Relaxed structures: Fm-3m LiI(100) on I41/amd NbBO4(110)

4 cells of LiI(100) on 3 of NbBO4(110), with [01-1] along [1-10]; the film is strained by +4.1% and −2.6% in the plane and −0.4% along its normal. The learned potential PET-MAD placed the film on the substrate, for up to three pairs of terminations. DFT then relaxed up to 6 Å on each side of the interface, with the rest of the substrate held and the rest of the film rigid, and the same atoms of each slab alone.

The interface (24 B, 28 I, 28 Li, 24 Nb and 96 O atoms), relaxed in r2SCAN+rVV10:
200
Lattice="-7.4594 4.6517 0 -0.6216 -9.3035 0 0 0 50.4" pbc="T T F"
O -1.902 -8.26 6.592
O -1.602 -5.699 6.582
O -4.181 -3.608 6.592
O -3.882 -1.047 6.582
O -6.461 1.044 6.592
O -6.161 3.604 6.582
B -1.761 -6.979 7.336
B -4.04 -2.328 7.336
B -6.319 2.324 7.336
Nb -5.492 -4.651 7.56
Nb -0.312 -4.651 7.56
Nb -2.591 0.001 7.56
O -2.998 -7.244 8.199
O -0.536 -6.702 8.215
O -5.278 -2.592 8.199
O -2.815 -2.051 8.215
O -7.557 2.059 8.199
O -5.095 2.601 8.215
O -4.096 -5.02 8.923
O -6.89 -4.279 8.916
O -1.71 -4.279 8.916
O -6.375 -0.368 8.923
O -1.195 -0.368 8.923
O -3.989 0.373 8.916
Nb -4.352 -6.976 9.674
B -2.901 -4.651 9.709
Nb -6.631 -2.324 9.674
Nb -1.451 -2.324 9.674
B -5.181 0.001 9.709
B -0.001 0.001 9.709
O -0.772 -8.083 10.481
O -2.745 -5.873 10.476
O -3.052 -3.432 10.481
O -5.024 -1.221 10.476
O -5.331 1.22 10.481
O -7.304 3.431 10.476
O -5.334 -5.877 11.093
O -5.647 -3.426 11.092
O -0.467 -3.426 11.092
O -7.613 -1.225 11.093
O -2.433 -1.225 11.093
O -2.746 1.226 11.092
Nb -1.761 -6.978 11.878
B -5.491 -4.652 11.878
B -0.311 -4.652 11.878
Nb -4.04 -2.326 11.878
B -2.59 0 11.878
Nb -6.32 2.326 11.878
O -6.665 -5.049 12.663
O -1.485 -5.049 12.663
O -4.317 -4.254 12.663
O -3.764 -0.397 12.663
O -6.596 0.398 12.663
O -1.416 0.398 12.663
O -3.178 -6.58 13.29
O -7.804 -2.723 13.29
O -2.624 -2.723 13.29
O -5.457 -1.928 13.29
O -0.277 -1.928 13.29
O -4.904 1.928 13.29
Nb -2.901 -4.652 14.075
B -6.631 -2.326 14.075
B -1.45 -2.326 14.075
Nb -5.18 0 14.075
Nb 0 0 14.075
B -3.73 2.326 14.075
O -4.511 -5.749 14.861
O -6.471 -3.555 14.861
O -1.291 -3.555 14.861
O -6.79 -1.097 14.861
O -1.61 -1.097 14.861
O -3.57 1.097 14.861
O -1.602 -8.207 15.487
O -1.921 -5.749 15.487
O -3.881 -3.555 15.487
O -4.2 -1.097 15.487
O -6.16 1.097 15.487
O -6.479 3.555 15.487
B -1.761 -6.978 16.273
Nb -5.491 -4.652 16.273
Nb -0.311 -4.652 16.273
B -4.04 -2.326 16.273
Nb -2.59 0 16.273
B -6.32 2.326 16.273
O -2.935 -7.375 17.059
O -0.587 -6.58 17.059
O -5.214 -2.723 17.059
O -2.867 -1.928 17.059
O -7.494 1.928 17.059
O -5.146 2.723 17.059
O -4.075 -5.049 17.685
O -6.907 -4.254 17.685
O -1.727 -4.254 17.685
O -6.354 -0.397 17.685
O -1.174 -0.397 17.685
O -4.006 0.398 17.685
B -2.901 -4.652 18.471
Nb -6.631 -2.326 18.471
Nb -1.45 -2.326 18.471
B -5.18 0 18.471
B 0 0 18.471
Nb -3.73 2.326 18.471
O -0.773 -8.075 19.265
O -2.743 -5.877 19.253
O -3.059 -3.432 19.266
O -5.029 -1.235 19.254
O -5.335 1.221 19.257
O -7.295 3.428 19.254
O -5.321 -5.875 19.894
O -5.635 -3.441 19.894
O -0.465 -3.43 19.866
O -7.618 -1.218 19.888
O -2.428 -1.226 19.871
O -2.751 1.229 19.87
B -2.601 0 20.626
Nb -1.761 -6.948 20.678
B -5.481 -4.657 20.677
B -0.334 -4.643 20.663
Nb -4.049 -2.343 20.683
Nb -6.308 2.322 20.66
O -1.516 -5.015 21.45
O -3.801 -0.4 21.393
O -6.595 0.389 21.446
O -1.425 0.404 21.433
O -6.671 -5.027 21.461
O -4.313 -4.283 21.506
O -0.237 -2.005 22.041
O -3.128 -6.638 22.114
O -2.679 -2.64 22.103
O -4.951 2.013 22.121
O -7.862 -2.606 22.155
O -5.433 -2.043 22.157
Nb -5.171 -0.004 22.769
Nb -0.031 -0.01 22.764
Nb -2.93 -4.638 22.903
B -1.431 -2.344 22.877
B -6.666 -2.314 23.039
B -3.703 2.275 22.953
O -3.754 0.951 23.632
O -1.43 -3.566 23.659
O -1.368 -1.072 23.663
O -4.24 -5.874 23.824
O -6.895 -3.592 23.85
O -6.48 -1.04 23.805
I -4.174 -3.134 25.306
Li -1.531 -2.383 25.414
Li -4.028 -6.694 25.638
I -6.218 2.264 25.639
Li -6.174 -0.631 25.799
I -1.312 -5.8 26.047
Li -7.576 -3.744 26.006
I -2.263 0.122 26.443
I -5.519 -0.552 28.797
I -7.338 -4.063 28.892
I -3.949 -6.331 29.036
Li -1.059 -5.745 28.993
I -1.687 -2.883 29.028
Li -6.231 2.353 29.003
Li -4.538 -3.49 29.138
Li -2.616 0.02 29.094
Li -3.864 -6.363 31.953
I -0.911 -5.781 31.953
Li -7.594 -4.037 31.953
I -4.641 -3.456 31.953
Li -1.688 -2.874 31.953
Li -5.418 -0.548 31.953
I -2.465 0.033 31.953
I -6.195 2.359 31.953
I -3.864 -6.363 34.927
Li -0.911 -5.781 34.927
I -7.594 -4.037 34.927
Li -4.641 -3.456 34.927
I -1.688 -2.874 34.927
I -5.418 -0.548 34.927
Li -2.465 0.033 34.927
Li -6.195 2.359 34.927
Li -3.864 -6.363 37.901
I -0.911 -5.781 37.901
Li -7.594 -4.037 37.901
I -4.641 -3.456 37.901
Li -1.688 -2.874 37.901
Li -5.418 -0.548 37.901
I -2.465 0.033 37.901
I -6.195 2.359 37.901
I -3.862 -6.363 40.802
I -7.592 -4.037 40.802
I -1.687 -2.874 40.802
I -5.416 -0.548 40.802
Li -0.897 -5.771 40.929
Li -4.627 -3.445 40.929
Li -2.451 0.044 40.929
Li -6.181 2.37 40.929
Li -3.862 -6.356 43.592
Li -7.591 -4.03 43.592
Li -1.686 -2.868 43.592
Li -5.416 -0.542 43.592
I -0.909 -5.781 43.847
I -4.639 -3.455 43.847
I -2.463 0.034 43.847
I -6.193 2.36 43.847

The strained slab of Fm-3m LiI(100) alone (28 I and 28 Li atoms), relaxed in r2SCAN+rVV10:
56
Lattice="-7.4594 4.6517 0 -0.6216 -9.3035 0 0 0 32" pbc="T T F"
I -0.883 -5.8 7.081
I -4.613 -3.474 7.081
I -2.437 0.014 7.081
I -6.167 2.34 7.081
Li -3.837 -6.379 7.335
Li -7.567 -4.053 7.335
Li -1.661 -2.89 7.335
Li -5.391 -0.564 7.335
Li -0.884 -5.795 9.999
Li -4.614 -3.47 9.999
Li -2.438 0.019 9.999
Li -6.168 2.345 9.999
I -3.836 -6.38 10.124
I -7.566 -4.054 10.124
I -1.661 -2.891 10.124
I -5.39 -0.566 10.124
Li -3.838 -6.382 13.025
I -0.885 -5.8 13.025
Li -7.568 -4.056 13.025
I -4.615 -3.474 13.025
Li -1.662 -2.893 13.025
Li -5.392 -0.567 13.025
I -2.439 0.014 13.025
I -6.169 2.34 13.025
I -3.838 -6.382 15.999
Li -0.885 -5.8 15.999
I -7.568 -4.056 15.999
Li -4.615 -3.474 15.999
I -1.662 -2.893 15.999
I -5.392 -0.567 15.999
Li -2.439 0.014 15.999
Li -6.169 2.34 15.999
Li -3.838 -6.382 18.973
I -0.885 -5.8 18.973
Li -7.568 -4.056 18.973
I -4.615 -3.474 18.973
Li -1.662 -2.893 18.973
Li -5.392 -0.567 18.973
I -2.439 0.014 18.973
I -6.169 2.34 18.973
I -3.836 -6.382 21.875
I -7.566 -4.056 21.875
I -1.66 -2.893 21.875
I -5.39 -0.567 21.875
Li -0.871 -5.79 22.002
Li -4.601 -3.464 22.002
Li -2.425 0.025 22.002
Li -6.155 2.351 22.002
Li -3.836 -6.375 24.664
Li -7.565 -4.05 24.664
Li -1.66 -2.886 24.664
Li -5.39 -0.561 24.664
I -0.883 -5.8 24.919
I -4.612 -3.474 24.919
I -2.437 0.015 24.919
I -6.167 2.341 24.919
